Relaxed crystal structures

PtGeS (Pca21), relaxed in r2SCAN:
{"group": "Pca2_1", "cell": {"a": 5.896, "b": 5.936, "c": 5.868}, "sites": [["Pt", "4a", 0.003, 0.2498, 0], ["Ge", "4a", 0.1132, 0.1317, 0.3864], ["S", "4a", 0.1136, 0.637, 0.1109]]}

Li2GeS3 (Cmc21), relaxed in r2SCAN:
{"group": "Cmc2_1", "cell": {"a": 11.752, "b": 6.793, "c": 6.142}, "sites": [["Li", "8b", 0.1667, 0.154, 0], ["Ge", "4a", 0, 0.3334, 0.4844], ["S", "4a", 0, 0.3495, 0.8617], ["S", "8b", 0.1563, 0.1886, 0.3904]]}

Li2GeS3 (P61), relaxed in r2SCAN:
{"group": "P6_1", "cell": {"a": 6.792, "c": 18.265}, "sites": [["Ge", "6a", 0.3261, 0.0297, 0], ["Li", "6a", -0.0068, 0.3403, 0.9937], ["Li", "6a", 0.6308, 0.6601, 1.0135], ["S", "6a", 0.2877, 0.0001, 0.1262], ["S", "6a", 0.0016, 0.3323, 0.1262], ["S", "6a", 0.6259, 0.6202, 0.143]]}
